Relaxed structures from a DFT study of an adlayer of atomic B on Ru(10-15)

They can include metastable forms and reference structures, such as a clean host or a free molecule. Learned potentials proposed many of the starting structures, and made any amorphous part.

A slab (B12Ru80), relaxed in rev-vdW-DF2 with the first 40 atoms held:
92
Lattice="12.5651 0 0 -1.1695 10.7792 0 0 0 22.5" pbc="T T F"
Ru 6.883 0.747 6
Ru 6.591 3.442 6
Ru 6.299 6.136 6
Ru 6.006 8.831 6
Ru 0.308 0.034 6.134
Ru 0.016 2.728 6.134
Ru -0.276 5.423 6.134
Ru -0.569 8.118 6.134
Ru 4.544 1.856 6.804
Ru 4.252 4.551 6.804
Ru 3.96 7.246 6.804
Ru 3.667 9.941 6.804
Ru 10.535 1.143 6.937
Ru 10.242 3.838 6.937
Ru 9.95 6.533 6.937
Ru 9.657 9.227 6.937
Ru 2.498 0.271 7.607
Ru 2.205 2.966 7.607
Ru 1.913 5.661 7.607
Ru 1.621 8.355 7.607
Ru 8.196 2.252 7.741
Ru 7.903 4.947 7.741
Ru 7.611 7.642 7.741
Ru 7.318 10.337 7.741
Ru 0.159 1.381 8.411
Ru -0.134 4.075 8.411
Ru -0.426 6.77 8.411
Ru -0.718 9.465 8.411
Ru 6.149 0.667 8.544
Ru 5.857 3.362 8.544
Ru 5.564 6.057 8.544
Ru 5.272 8.752 8.544
Ru 10.385 2.49 9.214
Ru 10.092 5.185 9.214
Ru 9.8 7.88 9.214
Ru 9.508 10.574 9.214
Ru 3.81 1.777 9.348
Ru 3.518 4.471 9.348
Ru 3.225 7.166 9.348
Ru 2.933 9.861 9.348
Ru 8.316 0.901 9.995
Ru 8.011 3.581 10
Ru 7.72 6.335 10.009
Ru 7.417 8.99 9.988
Ru 1.767 0.18 10.153
Ru 1.452 2.897 10.155
Ru 1.162 5.568 10.152
Ru 0.87 8.282 10.152
Ru 5.131 10.117 10.806
Ru 11.959 1.304 10.938
Ru 5.993 2.025 10.85
Ru 5.739 4.729 10.883
Ru 11.357 6.687 10.929
Ru 5.393 7.41 10.882
Ru 11.109 9.392 10.942
Ru 11.707 4.008 10.964
Ru 3.945 0.37 11.611
Ru 3.633 3.109 11.604
Ru 9.331 5.117 11.606
Ru 3.341 5.792 11.582
Ru 3.034 8.52 11.582
Ru 9.648 2.405 11.715
Ru 9.041 7.882 11.706
Ru 8.698 10.468 11.758
Ru 0.894 6.919 12.445
Ru 7.675 0.895 12.527
Ru 1.544 1.503 12.456
Ru 1.32 4.243 12.476
Ru 0.768 9.615 12.454
Ru 6.625 8.944 12.607
Ru 7.5 3.562 12.672
Ru 7.216 6.271 12.662
B 5.396 3.767 12.844
B 5.267 5.49 12.916
B 4.768 10.553 12.91
Ru 11.189 8.041 13.119
Ru 10.969 10.711 13.144
B 10.39 1.072 13.221
Ru 11.77 2.685 13.181
Ru 11.349 5.335 13.195
Ru 5.128 1.802 13.419
B 9.785 3.723 13.382
B 9.461 6.623 13.359
Ru 4.454 7.327 13.473
B 2.945 2.527 13.643
B 2.459 6.125 13.598
B 2.327 7.915 13.627
B 3.142 0.765 13.671
B 8.812 5.078 13.729
Ru 3.675 4.459 13.919
Ru 3.134 9.801 13.949
B 5.128 9.211 13.999

A slab (B12Ru80), relaxed in rev-vdW-DF2 with the first 40 atoms held:
92
Lattice="12.5651 0 0 -1.1695 10.7792 0 0 0 22.5" pbc="T T F"
Ru 6.883 0.747 6
Ru 6.591 3.442 6
Ru 6.299 6.136 6
Ru 6.006 8.831 6
Ru 0.308 0.034 6.134
Ru 0.016 2.728 6.134
Ru -0.276 5.423 6.134
Ru -0.569 8.118 6.134
Ru 4.544 1.856 6.804
Ru 4.252 4.551 6.804
Ru 3.96 7.246 6.804
Ru 3.667 9.941 6.804
Ru 10.535 1.143 6.937
Ru 10.242 3.838 6.937
Ru 9.95 6.533 6.937
Ru 9.657 9.227 6.937
Ru 2.498 0.271 7.607
Ru 2.205 2.966 7.607
Ru 1.913 5.661 7.607
Ru 1.621 8.355 7.607
Ru 8.196 2.252 7.741
Ru 7.903 4.947 7.741
Ru 7.611 7.642 7.741
Ru 7.318 10.337 7.741
Ru 0.159 1.381 8.411
Ru -0.134 4.075 8.411
Ru -0.426 6.77 8.411
Ru -0.718 9.465 8.411
Ru 6.149 0.667 8.544
Ru 5.857 3.362 8.544
Ru 5.564 6.057 8.544
Ru 5.272 8.752 8.544
Ru 10.385 2.49 9.214
Ru 10.092 5.185 9.214
Ru 9.8 7.88 9.214
Ru 9.508 10.574 9.214
Ru 3.81 1.777 9.348
Ru 3.518 4.471 9.348
Ru 3.225 7.166 9.348
Ru 2.933 9.861 9.348
Ru 8.306 0.898 10.013
Ru 8.011 3.572 10.007
Ru 7.727 6.318 10.004
Ru 7.426 8.977 9.992
Ru 1.756 0.172 10.136
Ru 1.451 2.904 10.148
Ru 1.168 5.565 10.149
Ru 0.865 8.287 10.142
Ru 11.956 1.309 10.921
Ru 5.989 2.017 10.884
Ru 5.743 4.718 10.879
Ru 11.371 6.678 10.924
Ru 5.397 7.398 10.861
Ru 11.117 9.384 10.94
Ru 5.134 10.1 10.868
Ru 11.711 4.003 10.964
Ru 3.905 0.443 11.595
Ru 3.62 3.12 11.588
Ru 9.345 5.099 11.606
Ru 3.34 5.821 11.582
Ru 3.03 8.495 11.594
Ru 9.652 2.397 11.707
Ru 9.076 7.848 11.688
Ru 8.721 10.455 11.748
Ru 1.517 1.507 12.428
Ru 0.902 6.92 12.446
Ru 0.77 9.616 12.447
Ru 1.323 4.239 12.498
Ru 6.82 8.869 12.531
Ru 7.722 0.843 12.58
Ru 7.515 3.567 12.681
Ru 7.251 6.251 12.681
B 5.414 3.792 12.845
B 5.77 0.164 12.86
B 5.271 5.51 12.885
B 4.801 9.246 12.908
Ru 11.2 8.034 13.121
Ru 10.949 10.715 13.133
B 10.349 1.066 13.238
Ru 11.763 2.673 13.181
Ru 11.359 5.326 13.199
B 9.801 3.709 13.385
B 9.495 6.618 13.374
Ru 4.958 1.916 13.539
Ru 4.424 7.295 13.485
B 2.826 2.608 13.641
B 2.457 6.163 13.63
B 3.052 0.822 13.671
B 8.84 5.073 13.732
B 2.284 7.947 13.655
Ru 3.678 4.501 13.915
Ru 3.043 9.873 13.922

A slab (B12Ru80), relaxed in rev-vdW-DF2 with the first 40 atoms held:
92
Lattice="12.5651 0 0 -1.1695 10.7792 0 0 0 22.5" pbc="T T F"
Ru 6.883 0.747 6
Ru 6.591 3.442 6
Ru 6.299 6.136 6
Ru 6.006 8.831 6
Ru 0.308 0.034 6.134
Ru 0.016 2.728 6.134
Ru -0.276 5.423 6.134
Ru -0.569 8.118 6.134
Ru 4.544 1.856 6.804
Ru 4.252 4.551 6.804
Ru 3.96 7.246 6.804
Ru 3.667 9.941 6.804
Ru 10.535 1.143 6.937
Ru 10.242 3.838 6.937
Ru 9.95 6.533 6.937
Ru 9.657 9.227 6.937
Ru 2.498 0.271 7.607
Ru 2.205 2.966 7.607
Ru 1.913 5.661 7.607
Ru 1.621 8.355 7.607
Ru 8.196 2.252 7.741
Ru 7.903 4.947 7.741
Ru 7.611 7.642 7.741
Ru 7.318 10.337 7.741
Ru 0.159 1.381 8.411
Ru -0.134 4.075 8.411
Ru -0.426 6.77 8.411
Ru -0.718 9.465 8.411
Ru 6.149 0.667 8.544
Ru 5.857 3.362 8.544
Ru 5.564 6.057 8.544
Ru 5.272 8.752 8.544
Ru 10.385 2.49 9.214
Ru 10.092 5.185 9.214
Ru 9.8 7.88 9.214
Ru 9.508 10.574 9.214
Ru 3.81 1.777 9.348
Ru 3.518 4.471 9.348
Ru 3.225 7.166 9.348
Ru 2.933 9.861 9.348
Ru 8.303 0.919 9.972
Ru 8.005 3.605 9.981
Ru 7.718 6.309 9.972
Ru 7.421 8.995 9.981
Ru 1.762 0.175 10.15
Ru 1.463 2.901 10.157
Ru 1.177 5.564 10.15
Ru 0.878 8.29 10.157
Ru 5.711 4.732 10.799
Ru 5.126 10.122 10.799
Ru 11.95 1.313 10.932
Ru 5.972 2.038 10.858
Ru 11.702 3.997 10.941
Ru 11.365 6.703 10.932
Ru 5.387 7.428 10.858
Ru 11.117 9.387 10.941
Ru 3.953 0.353 11.592
Ru 3.645 3.136 11.578
Ru 3.368 5.742 11.592
Ru 3.06 8.525 11.578
Ru 9.613 2.434 11.757
Ru 9.271 5.126 11.784
Ru 9.028 7.824 11.757
Ru 8.687 10.515 11.784
Ru 1.58 1.516 12.409
Ru 0.995 6.906 12.408
Ru 7.622 0.93 12.494
Ru 1.366 4.239 12.471
Ru 7.036 6.319 12.494
Ru 0.78 9.629 12.471
Ru 7.196 3.544 12.629
Ru 6.61 8.933 12.629
B 5.398 5.117 12.952
B 4.816 10.505 12.954
B 10.43 1.156 13.228
Ru 11.872 2.662 13.198
B 10.151 3.841 13.204
Ru 11.564 5.363 13.192
B 9.845 6.546 13.228
Ru 11.287 8.052 13.198
B 9.567 9.23 13.204
Ru 10.979 10.752 13.192
Ru 5.145 1.827 13.418
Ru 4.559 7.217 13.419
B 3.122 0.678 13.616
B 2.994 2.461 13.606
B 2.537 6.07 13.616
B 2.407 7.852 13.606
B 5.715 3.734 14.005
Ru 3.748 4.358 13.953
B 5.131 9.123 14.006
Ru 3.164 9.748 13.953

A slab (B16Ru80), relaxed in rev-vdW-DF2 with the first 40 atoms held:
96
Lattice="12.5651 0 0 -1.1695 10.7792 0 0 0 22.5" pbc="T T F"
Ru 6.883 0.747 6
Ru 6.591 3.442 6
Ru 6.299 6.136 6
Ru 6.006 8.831 6
Ru 0.308 0.034 6.134
Ru 0.016 2.728 6.134
Ru -0.276 5.423 6.134
Ru -0.569 8.118 6.134
Ru 4.544 1.856 6.804
Ru 4.252 4.551 6.804
Ru 3.96 7.246 6.804
Ru 3.667 9.941 6.804
Ru 10.535 1.143 6.937
Ru 10.242 3.838 6.937
Ru 9.95 6.533 6.937
Ru 9.657 9.227 6.937
Ru 2.498 0.271 7.607
Ru 2.205 2.966 7.607
Ru 1.913 5.661 7.607
Ru 1.621 8.355 7.607
Ru 8.196 2.252 7.741
Ru 7.903 4.947 7.741
Ru 7.611 7.642 7.741
Ru 7.318 10.337 7.741
Ru 0.159 1.381 8.411
Ru -0.134 4.075 8.411
Ru -0.426 6.77 8.411
Ru -0.718 9.465 8.411
Ru 6.149 0.667 8.544
Ru 5.857 3.362 8.544
Ru 5.564 6.057 8.544
Ru 5.272 8.752 8.544
Ru 10.385 2.49 9.214
Ru 10.092 5.185 9.214
Ru 9.8 7.88 9.214
Ru 9.508 10.574 9.214
Ru 3.81 1.777 9.348
Ru 3.518 4.471 9.348
Ru 3.225 7.166 9.348
Ru 2.933 9.861 9.348
Ru 8.305 0.92 10.01
Ru 8.014 3.591 10.017
Ru 7.722 6.291 10.011
Ru 7.432 8.961 10.008
Ru 1.452 2.9 10.143
Ru 1.177 5.559 10.135
Ru 0.877 8.308 10.149
Ru 1.744 0.171 10.156
Ru 5.392 7.412 10.84
Ru 5.969 2.004 10.865
Ru 11.711 3.975 10.926
Ru 5.728 4.708 10.859
Ru 11.389 6.698 10.905
Ru 5.163 10.098 10.869
Ru 11.95 1.303 10.959
Ru 11.127 9.372 10.993
Ru 3.896 0.442 11.6
Ru 3.631 3.088 11.585
Ru 3.331 5.852 11.595
Ru 3.048 8.514 11.597
Ru 8.763 10.479 11.614
Ru 9.646 2.422 11.68
Ru 9.402 5.102 11.69
Ru 9.076 7.776 11.675
Ru 1.5 1.511 12.443
Ru 0.994 6.962 12.418
Ru 1.355 4.263 12.531
Ru 0.71 9.626 12.504
B 11.965 5.454 12.602
Ru 7.155 6.255 12.637
Ru 7.805 0.823 12.665
Ru 7.457 3.53 12.672
Ru 6.926 8.927 12.67
B 5.789 0.187 12.811
B 5.36 3.808 12.839
B 5.176 5.521 12.826
B 4.849 9.261 12.875
Ru 11.092 7.95 13.228
Ru 10.771 10.687 13.223
Ru 11.635 2.628 13.275
B 10.048 1.158 13.418
B 9.222 9.048 13.407
Ru 4.985 1.918 13.543
B 9.522 3.592 13.514
B 9.236 6.633 13.501
Ru 4.47 7.337 13.505
B 2.873 2.582 13.622
B 2.554 6.264 13.646
B 3.038 0.796 13.666
B 2.305 8.018 13.682
B 8.231 10.401 13.742
B 8.49 5.043 13.755
Ru 3.662 4.512 13.936
Ru 3.094 9.903 13.928
B -0.034 4.4 13.971
Ru 10.641 5.176 14.169

A slab (B16Ru80), relaxed in rev-vdW-DF2 with the first 40 atoms held:
96
Lattice="12.5651 0 0 -1.1695 10.7792 0 0 0 22.5" pbc="T T F"
Ru 6.883 0.747 6
Ru 6.591 3.442 6
Ru 6.299 6.136 6
Ru 6.006 8.831 6
Ru 0.308 0.034 6.134
Ru 0.016 2.728 6.134
Ru -0.276 5.423 6.134
Ru -0.569 8.118 6.134
Ru 4.544 1.856 6.804
Ru 4.252 4.551 6.804
Ru 3.96 7.246 6.804
Ru 3.667 9.941 6.804
Ru 10.535 1.143 6.937
Ru 10.242 3.838 6.937
Ru 9.95 6.533 6.937
Ru 9.657 9.227 6.937
Ru 2.498 0.271 7.607
Ru 2.205 2.966 7.607
Ru 1.913 5.661 7.607
Ru 1.621 8.355 7.607
Ru 8.196 2.252 7.741
Ru 7.903 4.947 7.741
Ru 7.611 7.642 7.741
Ru 7.318 10.337 7.741
Ru 0.159 1.381 8.411
Ru -0.134 4.075 8.411
Ru -0.426 6.77 8.411
Ru -0.718 9.465 8.411
Ru 6.149 0.667 8.544
Ru 5.857 3.362 8.544
Ru 5.564 6.057 8.544
Ru 5.272 8.752 8.544
Ru 10.385 2.49 9.214
Ru 10.092 5.185 9.214
Ru 9.8 7.88 9.214
Ru 9.508 10.574 9.214
Ru 3.81 1.777 9.348
Ru 3.518 4.471 9.348
Ru 3.225 7.166 9.348
Ru 2.933 9.861 9.348
Ru 8.281 0.906 10.021
Ru 8.013 3.591 9.994
Ru 7.712 6.306 10.02
Ru 7.433 8.994 9.993
Ru 1.776 0.176 10.15
Ru 1.453 2.894 10.144
Ru 1.163 5.577 10.134
Ru 0.85 8.272 10.127
Ru 5.979 1.99 10.838
Ru 5.137 10.14 10.802
Ru 5.713 4.73 10.907
Ru 11.358 6.695 10.941
Ru 5.402 7.391 10.891
Ru 12 1.309 10.973
Ru 11.692 4.001 10.977
Ru 11.117 9.383 10.988
Ru 3.924 0.411 11.609
Ru 3.602 3.102 11.614
Ru 9.357 5.123 11.606
Ru 3.334 5.791 11.562
Ru 9.086 7.819 11.613
Ru 3.011 8.458 11.576
Ru 9.644 2.402 11.695
Ru 8.76 10.514 11.686
Ru 0.885 6.907 12.45
Ru 1.587 1.534 12.512
Ru 1.26 4.28 12.493
Ru 0.705 9.515 12.512
Ru 7.45 3.608 12.643
B 4.79 8.985 12.584
Ru 7.615 0.851 12.701
Ru 6.884 8.914 12.702
Ru 7.331 6.269 12.874
B 5.296 3.542 12.962
B 5.461 5.292 13.077
B 10.34 1.12 13.241
Ru 11.777 2.665 13.206
Ru 11.328 5.328 13.239
Ru 11.061 8.023 13.244
Ru 10.891 10.708 13.208
B 9.841 3.634 13.382
B 9.221 9.359 13.391
B 6.202 2.181 13.507
Ru 4.431 7.155 13.537
B 2.795 0.211 13.587
B 2.452 6.218 13.649
B 9.49 6.502 13.563
B 2.289 7.965 13.63
B 8.842 4.924 13.747
B 2.254 2.998 13.791
B 8.512 7.893 13.77
B 5.51 10.042 13.779
Ru 4.118 1.8 13.895
Ru 3.621 4.524 13.922
Ru 3.317 9.814 13.928
B 5.909 0.674 14.117

A slab (B16Ru80), relaxed in rev-vdW-DF2 with the first 40 atoms held:
96
Lattice="12.5651 0 0 -1.1695 10.7792 0 0 0 22.5" pbc="T T F"
Ru 6.883 0.747 6
Ru 6.591 3.442 6
Ru 6.299 6.136 6
Ru 6.006 8.831 6
Ru 0.308 0.034 6.134
Ru 0.016 2.728 6.134
Ru -0.276 5.423 6.134
Ru -0.569 8.118 6.134
Ru 4.544 1.856 6.804
Ru 4.252 4.551 6.804
Ru 3.96 7.246 6.804
Ru 3.667 9.941 6.804
Ru 10.535 1.143 6.937
Ru 10.242 3.838 6.937
Ru 9.95 6.533 6.937
Ru 9.657 9.227 6.937
Ru 2.498 0.271 7.607
Ru 2.205 2.966 7.607
Ru 1.913 5.661 7.607
Ru 1.621 8.355 7.607
Ru 8.196 2.252 7.741
Ru 7.903 4.947 7.741
Ru 7.611 7.642 7.741
Ru 7.318 10.337 7.741
Ru 0.159 1.381 8.411
Ru -0.134 4.075 8.411
Ru -0.426 6.77 8.411
Ru -0.718 9.465 8.411
Ru 6.149 0.667 8.544
Ru 5.857 3.362 8.544
Ru 5.564 6.057 8.544
Ru 5.272 8.752 8.544
Ru 10.385 2.49 9.214
Ru 10.092 5.185 9.214
Ru 9.8 7.88 9.214
Ru 9.508 10.574 9.214
Ru 3.81 1.777 9.348
Ru 3.518 4.471 9.348
Ru 3.225 7.166 9.348
Ru 2.933 9.861 9.348
Ru 8.299 0.934 10.014
Ru 8.002 3.594 10.002
Ru 7.725 6.293 9.999
Ru 7.427 8.97 10.002
Ru 1.741 0.177 10.165
Ru 1.464 2.897 10.157
Ru 1.184 5.565 10.153
Ru 0.874 8.303 10.152
Ru 5.733 4.725 10.812
Ru 5.391 7.417 10.818
Ru 5.964 2.02 10.874
Ru 11.7 3.98 10.932
Ru 11.387 6.696 10.913
Ru 5.156 10.11 10.879
Ru 11.936 1.315 10.96
Ru 11.122 9.376 10.994
Ru 3.902 0.416 11.599
Ru 3.651 3.127 11.581
Ru 3.365 5.779 11.611
Ru 3.048 8.505 11.614
Ru 8.749 10.498 11.612
Ru 9.64 2.438 11.683
Ru 9.38 5.107 11.697
Ru 9.064 7.788 11.67
Ru 1.485 1.514 12.449
Ru 1.01 6.963 12.432
Ru 1.343 4.266 12.546
Ru 0.711 9.63 12.481
Ru 7.77 0.858 12.648
B 11.955 5.476 12.62
Ru 7.114 6.3 12.594
Ru 6.91 8.938 12.666
Ru 7.264 3.59 12.808
B 4.81 9.18 12.848
B 5.814 0.118 12.89
B 5.309 5.16 12.872
Ru 11.079 7.942 13.225
Ru 10.759 10.698 13.221
Ru 11.634 2.62 13.267
B 10.013 1.159 13.4
Ru 4.575 7.211 13.426
B 9.21 9.054 13.406
Ru 5.042 1.95 13.482
B 9.412 3.634 13.456
B 9.198 6.65 13.495
B 3.046 0.766 13.625
B 2.915 2.554 13.597
B 2.593 6.191 13.642
B 2.402 7.936 13.689
B 8.208 10.402 13.739
B 8.432 5.097 13.76
Ru 3.083 9.87 13.931
B -0.075 4.394 13.966
Ru 3.732 4.428 13.979
B 5.695 3.848 14.062
Ru 10.593 5.169 14.155

A slab (B20Ru80), relaxed in rev-vdW-DF2 with the first 40 atoms held:
100
Lattice="12.5651 0 0 -1.1695 10.7792 0 0 0 22.5" pbc="T T F"
Ru 6.883 0.747 6
Ru 6.591 3.442 6
Ru 6.299 6.136 6
Ru 6.006 8.831 6
Ru 0.308 0.034 6.134
Ru 0.016 2.728 6.134
Ru -0.276 5.423 6.134
Ru -0.569 8.118 6.134
Ru 4.544 1.856 6.804
Ru 4.252 4.551 6.804
Ru 3.96 7.246 6.804
Ru 3.667 9.941 6.804
Ru 10.535 1.143 6.937
Ru 10.242 3.838 6.937
Ru 9.95 6.533 6.937
Ru 9.657 9.227 6.937
Ru 2.498 0.271 7.607
Ru 2.205 2.966 7.607
Ru 1.913 5.661 7.607
Ru 1.621 8.355 7.607
Ru 8.196 2.252 7.741
Ru 7.903 4.947 7.741
Ru 7.611 7.642 7.741
Ru 7.318 10.337 7.741
Ru 0.159 1.381 8.411
Ru -0.134 4.075 8.411
Ru -0.426 6.77 8.411
Ru -0.718 9.465 8.411
Ru 6.149 0.667 8.544
Ru 5.857 3.362 8.544
Ru 5.564 6.057 8.544
Ru 5.272 8.752 8.544
Ru 10.385 2.49 9.214
Ru 10.092 5.185 9.214
Ru 9.8 7.88 9.214
Ru 9.508 10.574 9.214
Ru 3.81 1.777 9.348
Ru 3.518 4.471 9.348
Ru 3.225 7.166 9.348
Ru 2.933 9.861 9.348
Ru 8.291 0.907 10.018
Ru 8.031 3.6 10.006
Ru 7.726 6.279 10.002
Ru 7.443 8.966 9.992
Ru 0.875 8.293 10.12
Ru 1.757 0.184 10.164
Ru 1.439 2.887 10.152
Ru 1.198 5.565 10.155
Ru 5.955 1.998 10.848
Ru 5.721 4.706 10.779
Ru 5.394 7.422 10.839
Ru 11.716 3.937 10.932
Ru 11.391 6.743 10.86
Ru 5.119 10.101 10.873
Ru 11.996 1.303 11.034
Ru 11.114 9.369 11.023
Ru 3.906 0.414 11.63
Ru 3.398 5.837 11.583
Ru 9.1 7.769 11.65
Ru 3.026 8.564 11.564
Ru 8.768 10.465 11.605
Ru 9.622 2.398 11.68
Ru 3.575 3.132 11.668
Ru 9.415 5.112 11.705
B 11.786 5.411 12.431
Ru 0.995 6.966 12.453
Ru 0.656 9.544 12.502
Ru 1.519 1.597 12.648
Ru 7.398 3.544 12.628
Ru 1.314 4.37 12.646
Ru 6.896 8.873 12.567
Ru 7.731 0.71 12.813
B 5.533 4.924 12.843
Ru 7.101 6.287 12.833
B 5.323 3.198 12.875
B 5.108 9.736 13.193
Ru 11.07 7.868 13.289
Ru 10.705 10.626 13.285
B 10.021 1.113 13.382
Ru 11.581 2.64 13.365
Ru 4.595 7.463 13.447
B 9.191 8.982 13.422
B 9.457 3.588 13.45
B 2.645 6.283 13.545
B 9.206 6.66 13.548
B 2.729 0.225 13.58
B 6.323 2.028 13.643
B 2.4 8.004 13.626
B 8.514 5.035 13.791
B 8.265 10.344 13.751
Ru 4.211 1.769 13.945
B 2.553 3.068 13.88
B 0.066 5.856 13.944
B 5.964 0.448 14.036
Ru 3.896 4.734 14.016
Ru 3.196 9.859 13.966
Ru 10.643 5.18 14.164
B 0.929 2.831 14.273
B 5.638 5.919 14.278
B -0.004 4.2 14.485

A slab (B20Ru80), relaxed in rev-vdW-DF2 with the first 40 atoms held:
100
Lattice="12.5651 0 0 -1.1695 10.7792 0 0 0 22.5" pbc="T T F"
Ru 6.883 0.747 6
Ru 6.591 3.442 6
Ru 6.299 6.136 6
Ru 6.006 8.831 6
Ru 0.308 0.034 6.134
Ru 0.016 2.728 6.134
Ru -0.276 5.423 6.134
Ru -0.569 8.118 6.134
Ru 4.544 1.856 6.804
Ru 4.252 4.551 6.804
Ru 3.96 7.246 6.804
Ru 3.667 9.941 6.804
Ru 10.535 1.143 6.937
Ru 10.242 3.838 6.937
Ru 9.95 6.533 6.937
Ru 9.657 9.227 6.937
Ru 2.498 0.271 7.607
Ru 2.205 2.966 7.607
Ru 1.913 5.661 7.607
Ru 1.621 8.355 7.607
Ru 8.196 2.252 7.741
Ru 7.903 4.947 7.741
Ru 7.611 7.642 7.741
Ru 7.318 10.337 7.741
Ru 0.159 1.381 8.411
Ru -0.134 4.075 8.411
Ru -0.426 6.77 8.411
Ru -0.718 9.465 8.411
Ru 6.149 0.667 8.544
Ru 5.857 3.362 8.544
Ru 5.564 6.057 8.544
Ru 5.272 8.752 8.544
Ru 10.385 2.49 9.214
Ru 10.092 5.185 9.214
Ru 9.8 7.88 9.214
Ru 9.508 10.574 9.214
Ru 3.81 1.777 9.348
Ru 3.518 4.471 9.348
Ru 3.225 7.166 9.348
Ru 2.933 9.861 9.348
Ru 8.294 0.902 10.016
Ru 8.031 3.591 9.996
Ru 7.713 6.272 10.031
Ru 7.441 8.965 9.989
Ru 1.186 5.571 10.143
Ru 0.867 8.289 10.117
Ru 1.748 0.187 10.156
Ru 1.45 2.891 10.156
Ru 5.958 1.997 10.838
Ru 5.7 4.681 10.829
Ru 5.392 7.408 10.842
Ru 11.724 3.936 10.932
Ru 11.387 6.733 10.863
Ru 5.118 10.089 10.867
Ru 12.008 1.302 11.03
Ru 11.111 9.366 11.014
Ru 3.388 5.845 11.548
Ru 3.875 0.416 11.624
Ru 3.575 3.131 11.618
Ru 3.002 8.572 11.553
Ru 8.77 10.46 11.61
Ru 9.651 2.383 11.674
Ru 9.426 5.1 11.696
Ru 9.091 7.761 11.654
B 11.84 5.4 12.433
Ru 0.986 6.975 12.455
Ru 0.65 9.556 12.497
Ru 7.43 3.491 12.63
Ru 6.883 8.868 12.56
Ru 1.544 1.646 12.658
Ru 1.385 4.366 12.69
Ru 7.716 0.697 12.786
Ru 7.1 6.268 12.806
B 5.328 3.333 12.851
B 5.078 9.716 13.182
Ru 11.066 7.871 13.279
Ru 10.727 10.633 13.278
B 10.042 1.12 13.378
Ru 11.628 2.643 13.35
B 9.512 3.564 13.448
Ru 4.559 7.457 13.439
B 9.199 9.008 13.403
B 6.281 2.004 13.535
B 2.652 6.245 13.493
B 9.186 6.613 13.517
B 2.676 0.251 13.626
B 2.4 7.972 13.641
B 6.126 4.64 13.725
B 8.525 4.985 13.76
B 8.267 10.359 13.752
Ru 4.177 1.812 13.852
Ru 3.984 4.645 13.914
Ru 3.145 9.858 13.947
B 5.903 0.446 13.971
B 0.092 5.847 13.956
Ru 10.659 5.18 14.148
B 2.539 3.128 14.22
B 5.591 6.067 14.336
B 0.935 2.806 14.352
B 0.016 4.204 14.488

A slab (B20Ru80), relaxed in rev-vdW-DF2 with the first 40 atoms held:
100
Lattice="12.5651 0 0 -1.1695 10.7792 0 0 0 22.5" pbc="T T F"
Ru 6.883 0.747 6
Ru 6.591 3.442 6
Ru 6.299 6.136 6
Ru 6.006 8.831 6
Ru 0.308 0.034 6.134
Ru 0.016 2.728 6.134
Ru -0.276 5.423 6.134
Ru -0.569 8.118 6.134
Ru 4.544 1.856 6.804
Ru 4.252 4.551 6.804
Ru 3.96 7.246 6.804
Ru 3.667 9.941 6.804
Ru 10.535 1.143 6.937
Ru 10.242 3.838 6.937
Ru 9.95 6.533 6.937
Ru 9.657 9.227 6.937
Ru 2.498 0.271 7.607
Ru 2.205 2.966 7.607
Ru 1.913 5.661 7.607
Ru 1.621 8.355 7.607
Ru 8.196 2.252 7.741
Ru 7.903 4.947 7.741
Ru 7.611 7.642 7.741
Ru 7.318 10.337 7.741
Ru 0.159 1.381 8.411
Ru -0.134 4.075 8.411
Ru -0.426 6.77 8.411
Ru -0.718 9.465 8.411
Ru 6.149 0.667 8.544
Ru 5.857 3.362 8.544
Ru 5.564 6.057 8.544
Ru 5.272 8.752 8.544
Ru 10.385 2.49 9.214
Ru 10.092 5.185 9.214
Ru 9.8 7.88 9.214
Ru 9.508 10.574 9.214
Ru 3.81 1.777 9.348
Ru 3.518 4.471 9.348
Ru 3.225 7.166 9.348
Ru 2.933 9.861 9.348
Ru 8.288 0.905 9.993
Ru 8.028 3.597 9.993
Ru 7.731 6.284 10.02
Ru 7.432 8.974 9.991
Ru 1.176 5.583 10.138
Ru 0.889 8.286 10.122
Ru 1.74 0.181 10.15
Ru 1.465 2.906 10.166
Ru 5.96 1.991 10.828
Ru 5.397 7.405 10.822
Ru 5.106 10.11 10.811
Ru 11.711 3.948 10.905
Ru 5.717 4.707 10.876
Ru 11.382 6.757 10.882
Ru 12.002 1.311 11.003
Ru 11.109 9.358 11.022
Ru 3.853 0.348 11.59
Ru 3.584 3.152 11.605
Ru 3.337 5.805 11.638
Ru 9.074 7.779 11.641
Ru 3.071 8.548 11.606
Ru 9.63 2.388 11.686
Ru 9.429 5.122 11.689
Ru 8.765 10.508 11.66
B 11.857 5.429 12.434
Ru 0.994 6.971 12.505
Ru 0.69 9.561 12.481
Ru 7.595 0.774 12.624
Ru 1.575 1.634 12.6
Ru 7.461 3.547 12.619
Ru 1.311 4.294 12.556
Ru 6.844 8.941 12.597
Ru 7.171 6.209 12.743
B 5.224 5.314 12.888
B 5.37 3.518 13.045
B 5.013 9.862 13.005
B 10.304 1.068 13.233
Ru 10.856 10.653 13.247
Ru 11.68 2.665 13.335
B 9.196 9.277 13.333
B 9.555 3.552 13.425
Ru 10.927 7.858 13.365
Ru 4.708 7.358 13.453
B 2.713 0.27 13.643
Ru 4.274 1.796 13.706
B 6.366 2.147 13.659
B 2.645 6.275 13.681
B 2.506 7.975 13.67
B 8.543 4.905 13.799
B 9.133 6.516 13.907
Ru 3.189 9.876 13.949
B 5.969 0.524 13.985
Ru 3.631 4.481 13.958
B 0.163 5.8 13.961
B 8.284 7.981 13.993
Ru 10.707 5.141 14.149
B 6.606 7.649 14.234
B 1.043 2.877 14.346
B 2.619 2.589 14.467
B 0.051 4.199 14.492
